Relaxed structures from a DFT study of an O vacancy holding one H in amorphous In-Ga-Zn oxide (In:Ga:Zn = 2:3:1)

They can include metastable forms and reference structures, such as a clean host or a free molecule. Learned potentials proposed many of the starting structures, and made any amorphous part.

A periodic cell (Ga36HIn24O101Zn12, charge -1), relaxed in r2SCAN:
174
Lattice="12.9819 0 0 0 12.9819 0 0 0 12.9819" pbc="T T T"
In 10.621 0.13 0.018
O 10.465 10.741 0.018
O 0.315 9.474 0.128
Ga 8.61 4.77 0.361
Ga 2.857 3.184 0.497
O 2.328 12.047 0.614
O 7.081 3.82 0.815
O 3.805 9.115 0.901
Ga 0.338 6.02 1.024
O 6.635 7.796 0.999
Ga 8.798 10.575 0.989
O 6.975 10.784 0.966
In 1.102 0.779 1.082
O 12.785 2.465 1.095
O 1.74 4.577 1.116
O 11.755 7.19 1.184
O 4.309 4.139 1.272
O 10.1 4.179 1.276
Ga 3.2 5.753 1.28
Zn 1.787 8.919 1.28
In 11.4 9.207 1.255
In 6.756 12.871 1.26
O 9.293 8.818 1.414
O 1.688 7.095 1.791
O 2.765 1.895 1.938
Ga 5.097 8.197 1.916
In 3.683 11.057 1.945
O 10.347 1.057 1.953
O 4.836 12.776 2.069
Ga 5.846 3.969 2.202
Ga 7.998 7.812 2.258
Ga 9.878 2.78 2.446
O 8.517 6.048 2.516
O 4.268 6.664 2.456
Ga 12.821 3.401 2.625
O 12.556 5.198 2.572
In 10.65 6.136 2.609
O 9.569 11.182 2.62
O 1.93 10.105 2.767
Ga 4.18 1.275 2.928
O 7.908 0.387 3.002
O 12.188 10.095 3.014
O 0.796 0.017 3.092
O 5.686 2.332 3.137
H 5.59 8.919 3.19
Ga 9.697 12.875 3.216
Ga 0.662 11.183 3.431
O 8.353 3.098 3.479
O 6.185 5.077 3.602
O 11.247 3.054 3.701
Zn 1.678 7.264 3.732
O 7.966 8.712 3.884
O 0.974 2.921 3.995
O 10.755 7.865 3.954
Ga 7.146 1.651 4.114
Ga 7.99 4.868 4.102
Zn 9.427 9.943 4.099
O 2.407 5.558 4.316
Ga 1.519 1.201 4.354
Ga 4.067 10.007 4.38
In 4.431 6.26 4.491
O 3.361 1.06 4.582
O 9.825 5.37 4.638
Ga 12.06 9.029 4.578
O 3.35 8.233 4.716
O 10.551 0.063 4.857
O 6.005 0.218 4.861
Ga 1.321 4.38 5.128
O 0.505 8.034 5.08
Ga 11.1 4.153 5.185
O 0.58 11.009 5.297
O 6.093 7.272 5.441
O 5.716 10.081 5.526
O 10.858 10.152 5.494
Zn 9.937 7.142 5.553
Ga 7.157 8.771 5.565
O 12.631 5.011 5.71
O 8.195 10.769 5.76
Ga 6.665 11.756 5.768
Zn 11.974 12.004 5.771
O 0.87 0.533 5.94
O 7.816 1.85 5.891
O 7.482 4.628 5.972
O 3.127 10.621 6.098
In 4.698 0.963 6.336
In 9.751 1.301 6.306
O 4.59 5.252 6.363
In 2.103 8.582 6.383
O 2.024 3.481 6.547
Ga 1.857 11.969 6.484
O 10.476 3.212 6.633
Ga 6.315 5.894 6.603
O 8.554 8.035 6.63
Ga 7.251 3.143 7.135
In 9.726 10.749 7.197
O 1.814 6.478 7.338
O 10.893 7.15 7.297
O 3.043 0.384 7.428
O 5.801 12.236 7.36
O 5.511 2.498 7.487
In 12.722 6.288 7.537
In 4.744 10.242 7.518
In 1.389 1.864 7.691
O 9.453 12.808 7.695
O 12.271 1.521 7.84
In 3.147 4.86 7.756
O 11.717 11.425 7.851
O 3.709 8.445 7.998
O 0.775 8.894 8.011
Ga 11.434 3.144 8.254
O 6.587 6.27 8.316
Ga 9.405 7.69 8.274
O 6.414 9.21 8.287
O 1.411 11.667 8.268
O 8.076 3.55 8.673
O 12.428 4.556 8.713
Ga 0.114 10.454 8.686
O 9.488 9.524 8.915
In 11.083 0.186 9.013
O 2.876 3.257 9.046
In 2.181 7.622 9.221
O 4.087 11.24 9.212
Zn 4.714 2.551 9.307
In 5.364 7.626 9.297
Zn 5.673 12.528 9.344
Ga 2.713 12.72 9.296
O 10.381 2.175 9.386
O 3.711 6.106 9.603
Zn 7.54 9.846 9.626
O 1.502 1.154 9.679
O 9.073 6.623 9.727
O 0.27 6.81 9.701
In 7.436 5.123 9.841
O 4.349 0.77 10.103
O 7.077 11.654 10.316
O 5.634 3.862 10.502
O 12.545 10.272 10.476
Ga 12.831 5.186 10.635
O 10.074 12.21 10.637
Ga 2.016 2.677 10.724
O 7.834 1.482 10.789
Ga 9.324 2.625 10.765
Ga 3.687 10.4 10.828
O 5.023 9.015 10.929
O 2.357 11.79 10.937
O 6.158 6.438 11.001
O 2.297 8.884 10.98
In 10.249 10.024 10.972
O 0.407 3.501 11.132
Ga 8.3 12.743 11.098
Ga 4.373 5.216 11.183
O 11.111 4.972 11.324
Ga 10.112 6.502 11.313
O 10.985 8.125 11.381
In 0.104 8.178 11.41
O 8.364 4.016 11.522
O 8.049 9.35 11.465
O 3.268 3.782 11.699
In 6.556 2.737 12.005
O 10.438 2.006 12.121
Zn 7.294 7.571 12.144
Zn 6.379 10.36 12.093
In 0.773 11.272 12.11
In 3.833 0.188 12.249
O 0.499 6.269 12.18
Zn 3.806 8.117 12.168
O 4.688 11.285 12.182
O 2.28 1.63 12.383
Zn 11.944 3.148 12.417
O 3.813 6.322 12.591
O 8.836 6.44 12.643
O 5.664 1.143 12.9
O 12.624 12.771 12.891
O 8.531 12.648 12.956

A periodic cell (Ga36HIn24O101Zn12, charge -1), relaxed in HSE06:
174
Lattice="12.9819 0 0 0 12.9819 0 0 0 12.9819" pbc="T T T"
In 10.635 0.132 0.031
O 10.466 10.73 0.013
O 0.309 9.478 0.118
Ga 8.617 4.744 0.314
Ga 2.861 3.194 0.504
O 2.35 12.05 0.61
O 7.076 3.822 0.786
O 3.807 9.133 0.909
O 6.991 10.803 0.943
Ga 0.337 6.04 1.031
O 6.638 7.808 1.014
Ga 8.806 10.58 0.988
In 1.13 0.771 1.082
O 12.818 2.452 1.099
O 1.747 4.593 1.11
O 11.757 7.215 1.216
O 4.306 4.144 1.289
O 10.072 4.183 1.278
Ga 3.207 5.758 1.279
Zn 1.784 8.928 1.278
In 11.401 9.22 1.263
In 6.755 12.868 1.252
O 9.297 8.831 1.428
O 1.686 7.106 1.797
O 10.338 1.072 1.946
O 2.772 1.898 1.938
Ga 5.093 8.204 1.92
In 3.671 11.064 1.984
O 4.841 12.774 2.066
Ga 5.856 3.965 2.189
Ga 8.001 7.828 2.271
Ga 9.873 2.794 2.449
O 12.533 5.187 2.539
O 4.255 6.679 2.467
Ga 12.827 3.399 2.621
O 8.53 6.081 2.565
In 10.646 6.144 2.613
O 9.558 11.198 2.619
O 1.901 10.125 2.752
Ga 4.188 1.275 2.919
O 7.901 0.4 2.981
O 12.17 10.107 3.022
O 0.817 0.024 3.091
O 5.691 2.331 3.126
H 5.599 8.926 3.195
Ga 9.687 12.89 3.202
Ga 0.647 11.195 3.436
O 8.348 3.103 3.472
O 6.184 5.072 3.587
O 11.253 3.055 3.687
Zn 1.695 7.272 3.743
O 7.956 8.736 3.889
O 0.98 2.93 3.994
O 10.758 7.844 3.973
Ga 7.141 1.65 4.101
Ga 7.986 4.872 4.099
Zn 9.402 9.977 4.113
O 2.405 5.562 4.339
Ga 1.535 1.211 4.351
Ga 4.059 9.998 4.399
In 4.429 6.252 4.489
O 3.378 1.072 4.575
Ga 12.045 9.025 4.571
O 9.828 5.344 4.652
O 3.349 8.23 4.739
O 10.528 0.068 4.847
O 6.023 0.208 4.875
Ga 1.32 4.379 5.138
O 0.516 8.077 5.071
Ga 11.108 4.135 5.181
O 0.569 11.053 5.296
O 6.087 7.262 5.432
O 5.71 10.068 5.538
O 10.848 10.147 5.499
Zn 9.94 7.115 5.563
Ga 7.151 8.754 5.563
O 12.628 5.008 5.71
O 8.189 10.761 5.784
Ga 6.655 11.736 5.779
Zn 11.933 11.977 5.77
O 0.902 0.567 5.945
O 7.814 1.869 5.87
O 7.457 4.635 5.961
O 3.111 10.618 6.111
In 4.699 0.941 6.329
In 9.72 1.291 6.291
O 4.574 5.261 6.366
In 2.096 8.578 6.396
Ga 1.847 11.981 6.491
O 10.525 3.154 6.616
O 1.997 3.5 6.578
Ga 6.299 5.898 6.605
O 8.543 8.009 6.63
Ga 7.224 3.148 7.112
In 9.722 10.736 7.205
O 10.903 7.15 7.306
O 3.055 0.379 7.428
O 1.792 6.482 7.355
O 5.79 12.216 7.359
O 5.504 2.476 7.463
In 4.729 10.227 7.522
In 12.71 6.257 7.554
In 1.411 1.857 7.694
O 9.463 12.796 7.667
In 3.137 4.879 7.757
O 12.311 1.506 7.914
O 11.704 11.413 7.859
O 3.698 8.439 8.002
O 0.798 8.919 8.028
Ga 11.444 3.116 8.258
O 6.551 6.26 8.32
Ga 9.408 7.683 8.269
O 6.388 9.204 8.305
O 1.39 11.701 8.271
O 8.038 3.559 8.647
O 12.395 4.552 8.723
Ga 0.118 10.467 8.696
O 9.48 9.514 8.906
In 11.064 0.177 8.999
O 2.908 3.29 9.051
In 2.174 7.629 9.225
O 4.069 11.231 9.204
Zn 4.724 2.547 9.294
In 5.352 7.623 9.305
Zn 5.668 12.503 9.348
Ga 2.719 12.721 9.3
O 10.342 2.16 9.351
O 3.703 6.121 9.613
Zn 7.54 9.844 9.621
O 1.555 1.182 9.679
O 9.064 6.611 9.711
O 0.275 6.808 9.707
In 7.425 5.116 9.827
O 4.363 0.763 10.103
O 7.092 11.654 10.314
O 5.64 3.851 10.514
O 12.548 10.273 10.481
Ga 12.825 5.197 10.648
O 10.074 12.188 10.613
Ga 2.049 2.696 10.723
O 7.858 1.473 10.811
Ga 9.346 2.607 10.771
Ga 3.679 10.396 10.821
O 5.011 9.009 10.928
O 2.344 11.78 10.934
O 6.159 6.427 10.994
O 2.292 8.879 10.982
In 10.243 10.015 10.973
O 0.438 3.522 11.123
Ga 8.316 12.731 11.103
Ga 4.382 5.221 11.183
O 11.109 4.981 11.317
Ga 10.103 6.499 11.293
O 10.98 8.121 11.348
In 0.092 8.185 11.405
O 8.376 3.998 11.499
O 8.05 9.343 11.459
O 3.283 3.789 11.711
In 6.563 2.721 11.993
O 10.493 1.981 12.087
Zn 6.378 10.365 12.082
In 0.774 11.272 12.114
O 4.693 11.298 12.139
In 3.842 0.186 12.243
O 0.474 6.289 12.19
Zn 7.29 7.559 12.155
Zn 3.795 8.122 12.175
O 2.306 1.636 12.388
Zn 12.007 3.104 12.401
O 3.828 6.326 12.596
O 8.835 6.424 12.628
O 5.68 1.131 12.891
O 12.632 12.754 12.919
O 8.558 12.652 12.955

A periodic cell (Ga36HIn24O101Zn12, charge +1), relaxed in r2SCAN:
174
Lattice="12.9819 0 0 0 12.9819 0 0 0 12.9819" pbc="T T T"
In 10.686 0.18 0.004
O 10.501 10.735 0.024
O 5.62 1.155 0.073
O 0.401 9.414 0.214
Ga 8.551 4.758 0.329
Ga 2.853 3.287 0.533
O 2.418 12.093 0.648
O 6.925 3.942 0.78
O 3.631 8.905 0.756
Ga 0.268 6.089 0.965
O 6.585 7.886 0.997
Ga 8.851 10.596 1.012
O 7.025 10.857 1.004
In 1.108 0.794 1.072
O 12.723 2.45 1.066
O 11.666 7.152 1.09
Ga 4.835 7.482 1.109
O 10.025 4.253 1.316
O 1.528 4.458 1.322
In 11.413 9.201 1.257
In 6.885 12.939 1.258
O 9.264 8.822 1.437
Zn 1.782 8.824 1.598
In 3.931 10.864 1.61
O 4.089 4.185 1.679
O 10.332 1.094 1.927
O 2.805 1.86 1.879
O 1.493 7.008 2.057
Ga 5.81 4.038 2.272
Ga 2.813 5.513 2.257
Ga 7.903 7.905 2.313
O 4.981 12.724 2.422
Ga 9.928 2.816 2.462
Ga 12.929 3.489 2.536
In 10.52 6.177 2.548
O 8.414 6.142 2.598
O 4.191 6.716 2.589
O 9.691 11.2 2.617
O 12.514 5.316 2.694
O 2.252 10.212 2.861
O 7.954 0.375 3.05
Ga 4.165 1.423 2.963
O 12.419 9.988 2.962
O 5.74 2.347 3.137
O 0.811 12.97 3.08
Ga 9.775 12.901 3.219
H 5.329 12.474 3.317
Ga 0.824 11.153 3.434
O 8.382 3.124 3.497
O 11.333 3.098 3.645
O 6.169 5.102 3.686
O 1.016 2.874 3.95
Zn 0.663 6.599 3.877
O 10.772 7.893 3.918
O 7.857 8.868 3.881
Ga 7.205 1.679 4.131
Ga 7.987 4.897 4.144
Zn 9.371 10.038 4.136
O 2.374 5.44 4.16
Ga 4.159 9.958 4.295
Ga 1.51 1.145 4.351
O 3.368 1.118 4.6
O 9.848 5.391 4.628
In 4.469 6.441 4.602
Ga 12.056 9.085 4.576
O 10.643 0.117 4.841
O 6.008 0.194 4.844
O 3.505 8.297 4.848
Ga 11.162 4.186 5.123
Ga 1.411 4.216 5.163
O 0.383 7.953 5.178
O 0.64 10.941 5.296
Zn 9.968 7.171 5.537
O 6.226 7.252 5.482
O 10.888 10.225 5.455
O 12.747 5.055 5.588
Ga 7.187 8.803 5.63
O 5.789 10.117 5.574
O 8.284 10.874 5.773
Ga 6.726 11.788 5.824
Zn 12.062 12.038 5.752
O 0.881 0.484 5.948
O 7.845 1.815 5.919
O 7.516 4.597 6.023
O 3.221 10.712 5.994
In 9.814 1.319 6.298
In 2.083 8.646 6.276
In 4.726 0.981 6.351
O 4.57 5.305 6.376
Ga 1.915 11.957 6.491
O 10.577 3.231 6.584
O 2.121 3.445 6.607
Ga 6.334 5.851 6.637
O 8.639 8.135 6.635
Ga 7.306 3.113 7.18
In 9.8 10.776 7.211
O 1.856 6.468 7.29
O 10.909 7.13 7.28
O 3.079 0.395 7.448
O 5.839 12.292 7.385
O 5.548 2.512 7.505
In 12.761 6.338 7.493
In 4.752 10.269 7.51
In 1.436 1.839 7.737
O 9.518 12.838 7.7
In 3.188 4.897 7.832
O 12.34 1.546 7.868
O 0.773 8.911 7.929
O 11.786 11.451 7.857
O 3.73 8.483 7.978
Ga 11.485 3.17 8.236
O 6.56 6.251 8.349
Ga 9.462 7.714 8.286
O 6.434 9.237 8.309
O 1.505 11.625 8.282
O 8.11 3.523 8.741
O 12.481 4.59 8.668
Ga 0.158 10.458 8.697
O 9.536 9.548 8.933
In 11.135 0.209 9.02
O 2.944 3.297 9.117
In 2.174 7.668 9.119
O 10.407 2.198 9.345
Zn 4.773 2.567 9.324
In 5.379 7.669 9.317
O 4.165 11.265 9.261
Zn 5.746 12.562 9.348
Ga 2.767 12.706 9.314
Zn 7.581 9.86 9.635
O 1.593 1.16 9.718
O 3.716 6.182 9.7
O 9.117 6.634 9.734
O 0.285 6.85 9.678
In 7.476 5.145 9.86
O 4.43 0.792 10.164
O 7.073 11.642 10.394
O 5.657 3.875 10.542
O 12.591 10.285 10.494
Ga 12.883 5.223 10.587
O 10.109 12.226 10.634
Ga 9.288 2.616 10.689
O 7.804 1.458 10.795
Ga 2.079 2.731 10.753
O 2.2 8.949 10.86
Ga 3.756 10.415 10.876
O 6.228 6.464 11.013
O 4.961 8.992 10.995
In 10.301 10.052 10.972
O 2.432 11.794 10.989
O 0.465 3.551 11.11
Ga 8.343 12.733 11.102
Ga 4.495 5.289 11.257
Ga 10.149 6.516 11.334
O 11.196 5.019 11.353
O 11.008 8.145 11.39
In 0.116 8.209 11.404
O 8.357 3.982 11.544
O 8.07 9.368 11.482
O 3.31 3.917 11.812
Zn 3.419 7.972 11.949
In 6.538 2.699 12.019
O 10.446 2.023 12.052
Zn 7.375 7.611 12.144
Zn 6.419 10.349 12.135
In 3.813 0.223 12.226
O 0.641 6.313 12.169
In 0.851 11.212 12.181
Zn 11.963 3.153 12.334
O 2.307 1.715 12.388
O 4.696 11.26 12.403
O 4.093 6.406 12.741
O 8.855 6.432 12.65
O 12.678 12.74 12.886
O 8.6 12.683 12.954

A periodic cell (Ga36HIn24O101Zn12, charge +1), relaxed in HSE06:
174
Lattice="12.9819 0 0 0 12.9819 0 0 0 12.9819" pbc="T T T"
In 10.702 0.181 0.027
O 10.501 10.719 0.017
O 5.646 1.142 0.055
O 0.393 9.419 0.198
Ga 8.561 4.752 0.311
Ga 2.859 3.292 0.537
O 2.432 12.101 0.635
O 6.935 3.936 0.773
O 3.647 8.909 0.765
Ga 0.262 6.102 0.977
O 6.589 7.873 1.014
Ga 8.858 10.597 1.008
O 7.04 10.87 0.977
In 1.134 0.79 1.071
O 12.756 2.44 1.074
O 11.668 7.171 1.123
Ga 4.837 7.479 1.122
In 6.891 12.933 1.245
O 10.013 4.26 1.323
O 1.533 4.458 1.329
In 11.415 9.208 1.256
O 9.272 8.835 1.458
Zn 1.783 8.816 1.574
In 3.902 10.867 1.635
O 4.092 4.189 1.681
O 10.328 1.109 1.926
O 2.817 1.862 1.878
O 1.498 7.004 2.056
Ga 5.814 4.04 2.263
Ga 2.811 5.505 2.27
Ga 7.911 7.91 2.321
O 4.99 12.731 2.417
Ga 9.931 2.831 2.468
Ga 12.947 3.492 2.534
O 8.439 6.163 2.629
In 10.528 6.18 2.563
O 4.184 6.711 2.597
O 9.665 11.221 2.617
O 12.515 5.316 2.685
O 2.202 10.218 2.823
O 7.944 0.396 3.025
Ga 4.17 1.421 2.965
O 12.375 10.014 2.965
O 5.734 2.357 3.143
O 0.827 12.978 3.075
Ga 9.759 12.918 3.207
H 5.331 12.47 3.305
Ga 0.8 11.161 3.423
O 8.385 3.126 3.495
O 11.345 3.105 3.634
O 6.179 5.111 3.665
Zn 0.673 6.607 3.879
O 10.784 7.871 3.941
O 7.852 8.874 3.886
O 1.022 2.877 3.956
Ga 7.197 1.683 4.119
Ga 7.988 4.897 4.139
Zn 9.354 10.056 4.137
O 2.365 5.436 4.166
Ga 4.16 9.96 4.307
Ga 1.518 1.148 4.351
O 3.374 1.121 4.598
O 9.853 5.368 4.642
In 4.467 6.456 4.602
Ga 12.045 9.089 4.572
O 10.612 0.127 4.835
O 6.018 0.181 4.852
O 3.502 8.301 4.86
Ga 11.172 4.171 5.123
Ga 1.405 4.215 5.172
O 0.404 7.994 5.15
O 0.624 10.982 5.284
O 6.214 7.258 5.482
O 10.874 10.224 5.457
O 12.744 5.054 5.594
Zn 9.977 7.145 5.551
Ga 7.192 8.798 5.633
O 5.776 10.104 5.583
Zn 12.034 12.037 5.746
O 8.261 10.838 5.805
Ga 6.711 11.765 5.83
O 7.835 1.834 5.9
O 0.891 0.508 5.952
O 7.489 4.607 6.007
O 3.199 10.703 6.012
In 4.725 0.958 6.345
In 9.779 1.318 6.287
In 2.082 8.637 6.285
O 4.551 5.322 6.37
Ga 1.9 11.961 6.493
O 10.619 3.182 6.571
O 2.085 3.462 6.638
Ga 6.319 5.861 6.634
O 8.627 8.093 6.641
Ga 7.272 3.124 7.156
In 9.8 10.767 7.213
O 1.835 6.469 7.308
O 10.932 7.143 7.29
O 3.082 0.39 7.44
O 5.827 12.274 7.382
O 5.532 2.492 7.481
In 12.753 6.302 7.523
In 4.736 10.254 7.515
In 1.442 1.825 7.732
O 9.52 12.827 7.668
In 3.182 4.913 7.83
O 12.364 1.533 7.944
O 0.8 8.936 7.94
O 11.771 11.443 7.863
O 3.721 8.475 7.979
Ga 11.481 3.146 8.247
O 6.522 6.235 8.349
Ga 9.471 7.708 8.283
O 6.411 9.235 8.324
O 1.478 11.663 8.284
O 8.062 3.535 8.71
O 12.44 4.585 8.686
Ga 0.158 10.47 8.7
O 9.53 9.542 8.922
In 11.105 0.201 9.007
O 2.984 3.34 9.128
In 2.17 7.677 9.124
O 10.355 2.185 9.315
Zn 4.786 2.566 9.317
In 5.371 7.664 9.318
O 4.146 11.259 9.253
Zn 5.74 12.54 9.347
Ga 2.77 12.71 9.313
Zn 7.582 9.861 9.631
O 1.647 1.193 9.71
O 3.714 6.2 9.71
O 9.115 6.619 9.717
O 0.296 6.841 9.685
In 7.469 5.138 9.844
O 4.444 0.784 10.164
O 7.081 11.646 10.398
O 12.593 10.284 10.495
O 5.665 3.866 10.565
Ga 12.878 5.228 10.602
O 10.102 12.2 10.607
Ga 9.32 2.6 10.722
O 7.835 1.455 10.828
Ga 2.113 2.754 10.751
O 2.199 8.935 10.867
Ga 3.748 10.421 10.874
O 6.236 6.46 10.997
O 4.956 9.001 10.981
In 10.3 10.039 10.97
O 2.419 11.789 10.984
O 0.494 3.567 11.104
Ga 8.357 12.724 11.11
Ga 4.502 5.292 11.255
Ga 10.145 6.509 11.316
O 11.195 5.02 11.354
O 11.01 8.136 11.359
In 0.113 8.21 11.399
O 8.374 3.971 11.535
O 8.07 9.363 11.476
O 3.316 3.931 11.823
Zn 3.449 7.984 11.949
O 10.511 1.993 12.028
In 6.556 2.695 12.019
Zn 7.373 7.602 12.149
Zn 6.413 10.359 12.122
In 3.823 0.221 12.217
O 0.612 6.324 12.182
In 0.847 11.215 12.177
Zn 12.024 3.122 12.331
O 2.334 1.721 12.387
O 4.683 11.262 12.39
O 8.857 6.423 12.636
O 4.123 6.416 12.738
O 12.684 12.726 12.915
O 8.629 12.685 12.958

A periodic cell (Ga36HIn24O101Zn12, charge +1), relaxed in r2SCAN:
174
Lattice="12.9819 0 0 0 12.9819 0 0 0 12.9819" pbc="T T T"
O 5.681 1.148 0.01
O 0.377 9.357 0.239
Ga 8.549 4.753 0.261
Ga 2.849 3.232 0.653
O 6.917 3.978 0.735
O 3.514 8.916 0.778
O 6.562 7.919 0.944
Ga 8.888 10.574 0.857
O 7.043 10.774 0.882
O 12.707 2.572 1.012
O 11.68 7.183 0.96
Ga 4.807 7.535 1.033
In 0.941 0.824 1.067
Ga 0.32 6.208 1.066
O 1.825 11.739 1.193
O 10.025 4.284 1.256
In 6.78 12.831 1.31
O 1.561 4.495 1.379
O 9.278 8.804 1.406
In 11.464 9.249 1.371
In 3.822 10.96 1.352
O 10.271 1.141 1.778
O 4.072 4.101 1.777
Zn 1.676 8.946 1.854
O 2.699 1.668 2.109
O 1.529 7.073 2.223
O 4.884 12.509 2.235
Ga 5.833 3.932 2.26
Ga 2.856 5.528 2.327
Ga 7.863 7.926 2.257
Ga 9.945 2.845 2.412
Ga 12.958 3.567 2.517
In 10.51 6.255 2.453
O 9.852 11.149 2.463
O 8.397 6.177 2.598
O 4.27 6.723 2.564
O 12.505 5.397 2.69
O 0.017 9.952 2.84
O 5.859 2.152 2.88
O 7.949 0.27 3.041
Ga 4.301 1.129 2.973
Ga 9.758 12.872 3.027
O 0.381 0.21 3.095
O 2.881 10.176 3.125
Ga 1.306 11.464 3.187
O 8.418 3.131 3.478
O 11.357 3.142 3.572
O 6.185 4.965 3.712
O 10.958 8.078 3.701
O 7.853 8.945 3.788
Zn 9.598 9.751 3.849
O 1.015 2.938 3.938
H 2.538 12.444 3.898
Zn 0.63 6.641 3.997
Ga 1.786 1.23 4.091
Ga 7.229 1.644 4.083
Ga 8.036 4.919 4.144
O 2.449 5.457 4.213
O 3.577 1.536 4.64
O 9.93 5.491 4.561
In 4.554 6.359 4.582
Ga 12.42 9.5 4.62
Ga 3.878 9.859 4.636
O 10.555 0.219 4.651
O 6.03 0.293 4.893
Zn 12.391 12.814 4.864
Ga 11.22 4.254 5.036
O 3.466 8.129 4.997
O 0.528 11.122 5.102
Ga 1.475 4.208 5.167
O 0.402 8.057 5.277
O 5.567 10.197 5.347
O 10.834 10.156 5.31
O 6.237 7.363 5.419
Zn 10.178 7.353 5.399
O 12.81 5.131 5.538
Ga 7.252 8.903 5.57
O 1.011 0.64 5.771
Ga 6.605 11.776 5.753
O 7.84 1.934 5.879
O 8.043 10.68 5.938
O 7.596 4.725 6.054
In 9.767 1.331 6.196
O 3.002 10.584 6.181
In 4.697 1.051 6.375
O 10.685 3.184 6.439
O 4.691 5.374 6.436
O 8.646 7.979 6.508
In 2.107 8.435 6.497
Ga 1.744 11.989 6.454
O 2.146 3.508 6.662
Ga 6.449 6.039 6.651
In 9.87 10.756 7.05
Ga 7.3 3.203 7.148
O 10.964 7.195 7.214
O 3.035 0.335 7.447
O 1.866 6.421 7.405
O 5.709 12.232 7.352
O 5.561 2.571 7.515
In 12.768 6.373 7.486
O 9.55 12.797 7.519
In 4.672 10.278 7.58
In 1.527 1.859 7.761
O 12.454 1.475 7.896
In 3.299 4.897 7.851
Ga 11.514 3.058 8.099
O 3.693 8.47 8.119
O 0.761 8.81 8.1
Ga 9.446 7.679 8.186
O 6.371 9.246 8.221
O 11.618 11.235 8.162
O 1.335 11.661 8.273
O 6.582 6.362 8.387
O 12.399 4.549 8.564
O 8.086 3.537 8.76
O 9.45 9.503 8.807
Ga 0.112 10.375 8.777
In 11.101 0.135 8.936
O 10.314 2.118 9.105
O 2.961 3.312 9.151
Zn 4.815 2.612 9.326
In 2.184 7.579 9.305
O 4.018 11.248 9.344
Zn 5.686 12.514 9.303
Ga 2.632 12.602 9.345
In 5.37 7.723 9.423
Zn 7.576 9.869 9.52
O 9.164 6.526 9.614
O 3.744 6.135 9.739
O 1.67 1.165 9.782
O 0.291 6.731 9.778
In 7.445 5.186 9.864
O 4.508 0.838 10.103
Ga 9.192 2.617 10.443
Ga 12.803 5.04 10.357
O 7.007 11.614 10.363
O 5.656 3.906 10.568
O 12.6 10.204 10.588
O 10.032 12.237 10.602
O 7.754 1.437 10.708
Ga 2.124 2.735 10.81
In 10.26 10.04 10.857
O 2.264 8.905 10.963
O 5.127 9.148 11.002
Ga 3.655 10.292 10.963
O 0.489 3.538 11.116
O 6.225 6.482 11.055
Ga 8.265 12.715 11.082
Ga 10.119 6.479 11.243
O 10.934 8.101 11.18
O 2.368 11.796 11.169
Ga 4.495 5.285 11.309
O 11.295 5.075 11.412
O 8.133 9.37 11.385
O 8.373 3.976 11.477
In 12.948 8.171 11.455
O 10.415 2.078 11.825
O 3.331 3.852 11.899
In 6.59 2.702 12.001
Zn 6.393 10.322 12.036
In 3.952 0.339 12.057
Zn 7.402 7.665 12.117
Zn 11.857 3.241 12.341
In 0.685 11.184 12.252
O 0.998 6.595 12.379
Zn 2.665 7.621 12.385
O 4.597 11.343 12.41
O 2.36 1.646 12.523
O 8.855 6.427 12.585
O 12.614 12.875 12.706
In 10.61 0.253 12.806
O 4.067 6.387 12.768
O 10.557 10.664 12.908
O 8.56 12.648 12.932
